Relaxed structures from a DFT study of these cases:
- tetrakis(dimethylamido)hafnium adsorbed on a full inhibitor layer of hexanethiol (bound by HexSH → C6H13S* + ½ H2; 6.1 per nm²) on bare Cu(111)
- the reaction [C6H13S]* + Hf(NMe2)4 → NMe2* + [C6H13S]Hf(NMe2)3 (Hf(NMe2)4 = tetrakis(dimethylamido)hafnium) at a full inhibitor layer of hexanethiol (bound by HexSH → C6H13S* + ½ H2; 6.1 per nm²) on bare Cu(111)
- the reaction Hf(NMe2)4 → Hf(NMe2)3* + NMe2* (Hf(NMe2)4 = tetrakis(dimethylamido)hafnium) at a full inhibitor layer of hexanethiol (bound by HexSH → C6H13S* + ½ H2; 6.1 per nm²) on bare Cu(111)
- the reaction Hf(NMe2)4 → C8H23HfN4* + H* (by C-H scission; Hf(NMe2)4 = tetrakis(dimethylamido)hafnium) at a full inhibitor layer of hexanethiol (bound by HexSH → C6H13S* + ½ H2; 6.1 per nm²) on bare Cu(111)
- tetrakis(dimethylamido)hafnium adsorbed on a full inhibitor layer of hexanethiol (bound by HexSH → C6H13S* + ½ H2; 6.1 per nm²), less one molecule per cell, on bare Cu(111)
- the reaction Hf(NMe2)4 → C8H23HfN4* + H* (by C-H scission; Hf(NMe2)4 = tetrakis(dimethylamido)hafnium) at a full inhibitor layer of hexanethiol (bound by HexSH → C6H13S* + ½ H2; 6.1 per nm²), less one molecule per cell, on bare Cu(111)
- the reaction Hf(NMe2)4 → Hf(NMe2)3* + NMe2* (Hf(NMe2)4 = tetrakis(dimethylamido)hafnium) at a full inhibitor layer of hexanethiol (bound by HexSH → C6H13S* + ½ H2; 6.1 per nm²), less one molecule per cell, on bare Cu(111)
- the reaction [C6H13S]* + Hf(NMe2)4 → NMe2* + [C6H13S]Hf(NMe2)3 (Hf(NMe2)4 = tetrakis(dimethylamido)hafnium) at a full inhibitor layer of hexanethiol (bound by HexSH → C6H13S* + ½ H2; 6.1 per nm²), less one molecule per cell, on bare Cu(111)

They can include metastable forms and reference structures, such as a clean host or a free molecule. Learned potentials proposed many of the starting structures, and made any amorphous part.

A slab (C56Cu108H128HfN4S8), relaxed in r2SCAN+rVV10 with the first 54 atoms held:
305
Lattice="13.0813 0 0 -6.5407 11.3288 0 0 0 35" pbc="T T F"
Cu 2.907 0 6
Cu 7.267 0 6
Cu 11.628 0 6
Cu 0.727 1.259 6
Cu 5.087 1.259 6
Cu 9.448 1.259 6
Cu -1.454 2.518 6
Cu 2.907 2.518 6
Cu 7.267 2.518 6
Cu 0.727 3.776 6
Cu 5.087 3.776 6
Cu 9.448 3.776 6
Cu -1.454 5.035 6
Cu 2.907 5.035 6
Cu 7.267 5.035 6
Cu -3.634 6.294 6
Cu 0.727 6.294 6
Cu 5.087 6.294 6
Cu -1.454 7.553 6
Cu 2.907 7.553 6
Cu 7.267 7.553 6
Cu -3.634 8.811 6
Cu 0.727 8.811 6
Cu 5.087 8.811 6
Cu -5.814 10.07 6
Cu -1.453 10.07 6
Cu 2.907 10.07 6
Cu 1.454 0 8.056
Cu 5.814 0 8.056
Cu 10.174 0 8.056
Cu -0.727 1.259 8.056
Cu 3.634 1.259 8.056
Cu 7.994 1.259 8.056
Cu 1.454 2.518 8.056
Cu 5.814 2.518 8.056
Cu 10.174 2.518 8.056
Cu -0.727 3.776 8.056
Cu 3.634 3.776 8.056
Cu 7.994 3.776 8.056
Cu -2.907 5.035 8.056
Cu 1.454 5.035 8.056
Cu 5.814 5.035 8.056
Cu -0.727 6.294 8.056
Cu 3.634 6.294 8.056
Cu 7.994 6.294 8.056
Cu -2.907 7.553 8.056
Cu 1.454 7.553 8.056
Cu 5.814 7.553 8.056
Cu -5.087 8.811 8.056
Cu -0.727 8.811 8.056
Cu 3.634 8.811 8.056
Cu -2.907 10.07 8.056
Cu 1.454 10.07 8.056
Cu 5.814 10.07 8.056
Cu 6.524 1.229 10.109
Cu 10.876 1.245 10.12
Cu 2.169 1.255 10.095
Cu -0.006 2.518 10.096
Cu 4.369 2.521 10.11
Cu 8.738 2.506 10.107
Cu 2.176 3.756 10.137
Cu 6.532 3.772 10.108
Cu 10.902 3.764 10.134
Cu -0.014 5.031 10.099
Cu 4.339 5.01 10.098
Cu 8.696 5.02 10.111
Cu -2.186 6.292 10.093
Cu 2.173 6.28 10.071
Cu 6.556 6.287 10.095
Cu -0.003 7.541 10.136
Cu 4.367 7.523 10.073
Cu 8.725 7.538 10.136
Cu -2.192 8.809 10.093
Cu 2.153 8.804 10.093
Cu 6.538 8.801 10.073
Cu -4.366 10.07 10.1
Cu 0.008 10.075 10.117
Cu 4.364 10.079 10.091
Cu -2.185 11.314 10.134
Cu 2.173 11.323 10.104
Cu 6.537 11.317 10.137
Cu 0.765 1.284 12.133
Cu 7.253 2.524 12.067
Cu 0.668 3.747 12.148
Cu -1.409 5.066 12.136
Cu 2.939 5.077 12.146
Cu 0.754 6.312 12.149
Cu 5.072 6.303 12.085
Cu -1.506 7.527 12.13
Cu 7.199 7.534 12.141
Cu 2.928 7.565 12.081
Cu -3.591 8.842 12.144
Cu 5.05 8.79 12.08
Cu 2.921 10.029 12.099
Cu -1.434 10.084 12.148
Cu -3.695 11.301 12.138
Cu 7.272 0.007 12.217
Cu 9.426 1.249 12.217
Cu 5.142 1.296 12.161
Cu 2.916 2.529 12.153
Cu 11.596 2.498 12.152
Cu 9.372 3.734 12.155
Cu 5.063 3.796 12.204
Cu 7.249 5.057 12.208
Cu 9.424 6.284 12.154
Cu 0.813 8.827 12.189
Cu 7.229 10.046 12.153
Cu 5.016 11.25 12.186
S 3.658 1.17 13.902
S 12.395 1.173 13.891
S -2.853 4.942 13.891
S 1.464 4.961 13.909
S -5.034 8.731 13.902
S -0.703 8.739 13.894
S 8.399 0.545 14.135
S 5.901 4.861 14.08
H 4.038 6.339 14.562
H 5.583 7.211 14.582
H 6.54 1.987 14.713
H 8.071 2.874 14.71
C 5.075 6.299 14.91
C 7.588 1.945 15.026
H 10.663 2.16 15.229
H 2.004 2.294 15.242
H -0.223 6.047 15.24
H -0.708 10.753 15.202
H -0.901 3.078 15.334
H 3.566 3.138 15.277
H 8.584 5.979 15.301
H -2.984 6.909 15.267
H 1.308 6.926 15.295
H 6.42 9.817 15.31
H -2.26 9.897 15.307
H -5.133 10.704 15.273
C 11.744 2.076 15.369
C 3.083 2.16 15.357
C -3.408 5.905 15.368
C 0.857 5.934 15.364
C -5.576 9.71 15.375
C -1.174 9.776 15.352
C 5.114 6.192 16.423
C 7.68 1.79 16.534
H 11.632 0.339 16.617
H 3.001 0.442 16.644
C 12.105 1.329 16.638
C 3.443 1.446 16.645
H -1.867 5.087 16.622
C -2.956 5.211 16.638
H -4.046 8.891 16.636
C -5.137 9.004 16.643
H 0.375 9.036 16.634
C -0.719 9.115 16.639
H 0.106 1.154 16.66
H 4.528 1.298 16.688
H 0.762 4.225 16.658
H 9.707 4.198 16.667
H 2.306 5.051 16.675
C 1.223 5.22 16.65
H 4.625 5.266 16.748
H 3.391 7.456 16.675
H 7.535 7.988 16.652
H -1.104 8.088 16.675
H 4.912 8.318 16.683
H 7.215 0.845 16.84
H 8.732 1.725 16.838
H 6.153 6.128 16.769
H 5.96 3.03 16.886
H 7.468 3.899 16.893
C 4.424 7.403 17.044
C 7.001 2.965 17.229
H 1.889 2.339 17.847
C 11.688 2.07 17.906
C 2.979 2.207 17.883
H 10.604 2.232 17.901
H -0.941 3.07 17.913
H 3.403 3.22 17.867
C -3.367 5.973 17.892
C 0.803 5.995 17.894
H 8.626 6.118 17.89
H -0.275 6.196 17.859
H -2.932 6.981 17.869
H 1.289 6.978 17.893
C -5.569 9.738 17.907
H 6.42 9.827 17.923
C -1.177 9.869 17.884
H -2.271 9.963 17.874
H -5.187 10.767 17.884
H -0.79 10.895 17.859
C 4.418 7.402 18.565
C 7.025 2.909 18.75
H 2.702 8.68 18.785
H 4.229 9.531 18.783
H 3.92 6.494 18.932
H 5.45 7.35 18.937
H 5.291 4.15 18.984
H 6.802 5.029 19.004
H 11.656 0.311 19.141
H 6.549 1.982 19.099
H 8.062 2.863 19.108
H 2.966 0.494 19.184
H 0.09 1.183 19.187
C 12.083 1.322 19.172
H 4.459 1.402 19.217
C 3.369 1.515 19.181
H 0.637 4.29 19.203
H 9.685 4.264 19.196
H 2.215 5.043 19.208
H -1.868 5.111 19.176
C -2.955 5.268 19.176
C 1.141 5.266 19.187
H 7.611 8.02 19.199
H -1.132 8.171 19.203
C 3.733 8.627 19.156
H -4.002 8.968 19.168
C -5.096 9.051 19.181
H 0.358 9.09 19.174
C -0.735 9.194 19.175
C 6.319 4.112 19.367
H 10.551 2.124 20.447
C 2.901 2.25 20.43
H 1.812 2.378 20.391
H 3.321 3.262 20.427
C -3.362 6.019 20.436
C 0.763 6.055 20.433
H -0.317 6.239 20.429
H 8.635 6.176 20.423
H -2.916 7.021 20.422
H 1.229 7.045 20.383
C -5.538 9.775 20.444
C -1.165 9.939 20.432
H 6.453 9.874 20.436
H -2.255 10.05 20.434
H -5.153 10.8 20.42
H -0.764 10.959 20.398
C 11.642 2.004 20.46
H -1.029 3.021 20.495
C 3.736 8.624 20.677
C 6.296 4.112 20.886
H 3.212 7.747 21.067
H 4.758 8.586 21.065
H 3.255 9.514 21.092
H 5.807 3.213 21.27
H 7.309 4.135 21.298
H 5.758 4.979 21.279
H 11.672 0.213 21.687
C 12.06 1.236 21.708
C 3.292 1.542 21.72
H 9.678 4.29 21.741
C -2.967 5.293 21.713
C 1.162 5.364 21.729
C -5.091 9.088 21.726
H 0.375 9.149 21.744
C -0.714 9.253 21.715
H 7.58 0.28 21.765
H 2.838 0.549 21.784
H 0.068 1.166 21.78
H 4.375 1.405 21.776
H 8.213 1.934 21.792
H 0.691 4.379 21.814
H -1.883 5.172 21.784
H 2.244 5.211 21.776
H 7.557 8.087 21.808
H -1.14 8.248 21.794
H -4.004 8.976 21.756
H 9.29 0.569 22.123
C 8.278 0.953 22.287
H 11.692 1.707 22.622
H 2.982 2.109 22.601
H -3.302 5.829 22.603
H 0.869 5.951 22.603
H -5.393 9.655 22.609
H -1.017 9.816 22.601
H 5.256 9.29 23.242
H 2.922 8.486 23.305
H 5.891 0.846 23.493
H 6.474 2.515 23.538
N 7.986 1.043 23.704
C 6.641 1.51 23.952
H 9.911 3.532 24.01
H -1.398 3.556 24.045
C 2.819 8.944 24.298
C 5.101 9.695 24.253
H 1.775 9.268 24.393
H 5.755 10.564 24.361
N 3.723 10.064 24.473
C 10.78 3.359 24.646
Hf 9.413 0.497 25.048
H 6.441 1.548 25.024
H 2.989 8.153 25.045
H 5.441 8.925 24.964
N 10.757 2.014 25.163
H -0.239 1.777 25.486
H -2.315 4.106 25.455
C 11.884 1.724 26.025
H 11.806 0.711 26.443
H 1.654 9.575 26.833
N 8.485 0.328 26.854
H -1.139 2.419 26.876
H 8.648 2.388 27.237
C 1.448 10.442 27.464
H 0.361 10.486 27.63
C 8.249 1.481 27.699
H 7.175 1.64 27.88
H 1.917 10.259 28.442
H 8.729 1.369 28.683

A slab (C56Cu108H128HfN4S8), relaxed in r2SCAN+rVV10 with the first 54 atoms held:
305
Lattice="13.0813 0 0 -6.5407 11.3288 0 0 0 35" pbc="T T F"
Cu 2.907 0 6
Cu 7.267 0 6
Cu 11.628 0 6
Cu 0.727 1.259 6
Cu 5.087 1.259 6
Cu 9.448 1.259 6
Cu -1.454 2.518 6
Cu 2.907 2.518 6
Cu 7.267 2.518 6
Cu 0.727 3.776 6
Cu 5.087 3.776 6
Cu 9.448 3.776 6
Cu -1.454 5.035 6
Cu 2.907 5.035 6
Cu 7.267 5.035 6
Cu -3.634 6.294 6
Cu 0.727 6.294 6
Cu 5.087 6.294 6
Cu -1.454 7.553 6
Cu 2.907 7.553 6
Cu 7.267 7.553 6
Cu -3.634 8.811 6
Cu 0.727 8.811 6
Cu 5.087 8.811 6
Cu -5.814 10.07 6
Cu -1.453 10.07 6
Cu 2.907 10.07 6
Cu 1.454 0 8.056
Cu 5.814 0 8.056
Cu 10.174 0 8.056
Cu -0.727 1.259 8.056
Cu 3.634 1.259 8.056
Cu 7.994 1.259 8.056
Cu 1.454 2.518 8.056
Cu 5.814 2.518 8.056
Cu 10.174 2.518 8.056
Cu -0.727 3.776 8.056
Cu 3.634 3.776 8.056
Cu 7.994 3.776 8.056
Cu -2.907 5.035 8.056
Cu 1.454 5.035 8.056
Cu 5.814 5.035 8.056
Cu -0.727 6.294 8.056
Cu 3.634 6.294 8.056
Cu 7.994 6.294 8.056
Cu -2.907 7.553 8.056
Cu 1.454 7.553 8.056
Cu 5.814 7.553 8.056
Cu -5.087 8.811 8.056
Cu -0.727 8.811 8.056
Cu 3.634 8.811 8.056
Cu -2.907 10.07 8.056
Cu 1.454 10.07 8.056
Cu 5.814 10.07 8.056
Cu 2.163 1.247 10.092
Cu 6.518 1.22 10.105
Cu 10.871 1.235 10.111
Cu -0.011 2.511 10.091
Cu 4.362 2.513 10.103
Cu 8.732 2.495 10.101
Cu 2.168 3.749 10.13
Cu 6.526 3.764 10.103
Cu 10.894 3.759 10.128
Cu -0.022 5.023 10.1
Cu 4.334 5.003 10.093
Cu 8.691 5.013 10.104
Cu -2.191 6.284 10.091
Cu 2.165 6.272 10.07
Cu 6.55 6.28 10.09
Cu -0.011 7.533 10.134
Cu 4.361 7.513 10.072
Cu 8.718 7.533 10.127
Cu -2.198 8.801 10.091
Cu 2.148 8.795 10.089
Cu 6.532 8.795 10.072
Cu -4.372 10.064 10.099
Cu 0.002 10.065 10.11
Cu 4.357 10.069 10.086
Cu -2.193 11.308 10.127
Cu 2.167 11.313 10.101
Cu 6.531 11.309 10.133
Cu 0.763 1.276 12.129
Cu 2.909 2.526 12.144
Cu 7.245 2.517 12.062
Cu 11.587 2.495 12.136
Cu 0.659 3.739 12.147
Cu 9.365 3.723 12.146
Cu -1.421 5.056 12.143
Cu 2.934 5.07 12.137
Cu 0.746 6.302 12.149
Cu 5.068 6.292 12.088
Cu 9.413 6.282 12.141
Cu -1.513 7.516 12.131
Cu 7.191 7.526 12.134
Cu 2.922 7.556 12.079
Cu -3.597 8.835 12.141
Cu 5.044 8.781 12.078
Cu 2.915 10.018 12.096
Cu -1.444 10.082 12.136
Cu -3.7 11.294 12.139
Cu 9.421 1.24 12.207
Cu 5.136 1.289 12.155
Cu 5.057 3.787 12.193
Cu 7.245 5.05 12.194
Cu 0.807 8.817 12.183
Cu 7.224 10.038 12.151
Cu 5.009 11.238 12.176
Cu 0.725 11.325 12.21
S 3.646 1.178 13.893
S 12.381 1.175 13.866
S 1.471 4.945 13.908
S 10.184 4.955 13.882
S -0.717 8.749 13.877
S 8.037 8.709 13.902
S 8.403 0.524 14.123
S 5.893 4.868 14.067
H 4.024 6.328 14.576
H 5.562 7.213 14.59
H 6.539 1.966 14.677
H 8.069 2.855 14.684
C 5.064 6.294 14.915
C 7.584 1.926 15
H 10.658 2.179 15.198
H 1.974 2.259 15.241
H -0.23 6.016 15.233
H -0.718 10.738 15.213
C 11.736 2.079 15.342
H -0.895 3.075 15.313
H 3.527 3.116 15.304
H 8.546 5.976 15.306
H -3.021 6.901 15.284
H 1.294 6.91 15.292
C -1.188 9.761 15.349
H 6.392 9.785 15.299
H -2.273 9.887 15.302
H -5.174 10.694 15.255
C 3.053 2.132 15.363
C 0.851 5.914 15.359
C 9.635 5.898 15.374
C 7.479 9.694 15.366
C 5.123 6.165 16.424
C 7.662 1.776 16.508
H 11.586 0.341 16.584
H 2.975 0.396 16.626
H 0.076 1.125 16.634
C 12.079 1.32 16.608
C 3.409 1.402 16.644
H 0.777 4.2 16.648
H -1.91 5.067 16.624
C 1.222 5.203 16.647
C 10.083 5.189 16.637
H -4.061 8.913 16.635
C -5.154 9.007 16.642
H 0.355 8.985 16.618
C -0.737 9.083 16.628
H 4.495 1.261 16.691
H 9.665 4.177 16.654
H 2.307 5.051 16.675
H 4.653 5.226 16.739
H 3.383 7.391 16.745
H 7.537 7.983 16.656
H -1.14 8.064 16.661
H 4.888 8.282 16.738
H 7.206 0.825 16.811
H 8.711 1.726 16.825
H 5.917 2.984 16.84
H 6.167 6.11 16.754
H 7.408 3.881 16.855
C 4.425 7.35 17.087
C 6.956 2.94 17.192
H 10.592 2.269 17.849
H -0.772 10.864 17.845
C 2.933 2.144 17.888
C 11.67 2.072 17.87
H 1.84 2.249 17.86
H -0.928 3.057 17.885
H 3.331 3.167 17.876
C -3.415 5.938 17.899
C 0.783 5.964 17.893
H -0.298 6.146 17.855
H 8.577 6.071 17.899
H -2.99 6.95 17.885
H 1.252 6.955 17.899
C -5.599 9.737 17.903
C -1.174 9.844 17.876
H 6.388 9.799 17.925
H -2.266 9.954 17.876
H -5.243 10.774 17.875
C 4.461 7.303 18.607
C 6.971 2.891 18.712
H 6.638 4.999 18.927
H 5.505 7.27 18.946
H 2.721 8.528 18.922
H 4.229 9.415 18.926
H 5.178 4.04 18.957
H 4.003 6.368 18.956
H 11.552 0.321 19.111
C 12.016 1.315 19.144
H 6.535 1.946 19.062
H 8.008 2.891 19.073
H 2.973 0.425 19.181
H 0.017 1.137 19.181
H 4.442 1.371 19.208
C 3.349 1.456 19.182
H 0.646 4.247 19.188
H 9.653 4.217 19.186
H 2.208 5.032 19.208
H -1.908 5.077 19.174
C -2.995 5.224 19.177
C 1.129 5.233 19.184
H 7.639 8.024 19.197
H -1.155 8.16 19.217
H -4.004 9.016 19.157
H 0.359 9.036 19.151
C -5.101 9.066 19.176
C -0.73 9.171 19.167
C 6.213 4.066 19.317
C 3.761 8.483 19.266
C 11.574 2.028 20.414
C 2.871 2.173 20.437
H 10.495 2.211 20.361
H 1.778 2.268 20.408
H 3.26 3.197 20.433
C -3.409 5.959 20.445
C 0.732 6.002 20.436
H 8.588 6.114 20.428
H -0.349 6.182 20.419
H -2.966 6.962 20.444
H 1.195 6.994 20.41
C -5.552 9.774 20.446
C -1.12 9.95 20.416
H -2.207 10.085 20.433
H -5.205 10.813 20.417
H -0.696 10.959 20.351
H -1.039 3.018 20.458
H 6.436 9.832 20.461
C 6.229 4.096 20.835
C 3.804 8.408 20.785
H 3.287 7.516 21.149
H 4.836 8.35 21.141
H 7.25 4.192 21.211
H 5.65 4.936 21.228
H 5.812 3.177 21.255
H 3.34 9.279 21.256
H 8.375 1.876 21.425
H 11.431 0.255 21.653
C 11.894 1.246 21.678
C 3.291 1.474 21.724
C -3.017 5.223 21.719
C 1.113 5.288 21.725
H -3.959 9.021 21.714
C -5.05 9.099 21.714
H 0.424 9.174 21.73
C -0.664 9.286 21.708
H 8.841 0.218 21.85
H 2.87 0.468 21.787
H -0.108 1.098 21.792
H 4.379 1.372 21.779
H 9.623 4.223 21.75
H 0.644 4.301 21.784
H -1.933 5.097 21.788
H 2.195 5.137 21.785
H 7.631 8.086 21.806
H -1.099 8.288 21.813
H 7.144 0.728 21.962
C 8.186 1.048 22.125
H 11.531 1.755 22.573
H 2.964 2.029 22.606
H 9.735 5.763 22.61
H 0.806 5.857 22.605
H -5.343 9.655 22.607
H -0.956 9.871 22.583
H 5.319 9.414 23.095
H 7.703 3.439 23.348
N 8.412 1.441 23.495
H 3.047 8.442 23.563
H 6.463 2.24 23.753
C 7.52 2.511 23.907
H 5.815 10.849 23.998
H 10.669 3.674 24.125
C 5.225 9.931 24.06
H -0.675 3.368 24.279
N 3.845 10.228 24.374
C 3.052 9.021 24.498
H 2.012 9.259 24.741
C -1.637 3.339 24.816
H 5.688 9.28 24.82
Hf 9.636 0.71 24.946
H 7.647 2.734 24.972
N 11.145 2.014 25.304
H 3.432 8.359 25.292
H 0.385 10.996 25.477
H -1.57 4.069 25.636
H 0.061 1.462 25.765
C 12.146 1.521 26.229
C 0.622 11.245 26.517
N 8.479 0.511 26.619
H 11.894 0.509 26.575
H 6.379 0.603 26.872
H -0.848 2.157 27.123
H 0.538 10.321 27.109
C 8.784 0.914 27.972
H 9.769 1.383 28.023
H 8.05 1.641 28.354
H 8.781 0.06 28.667
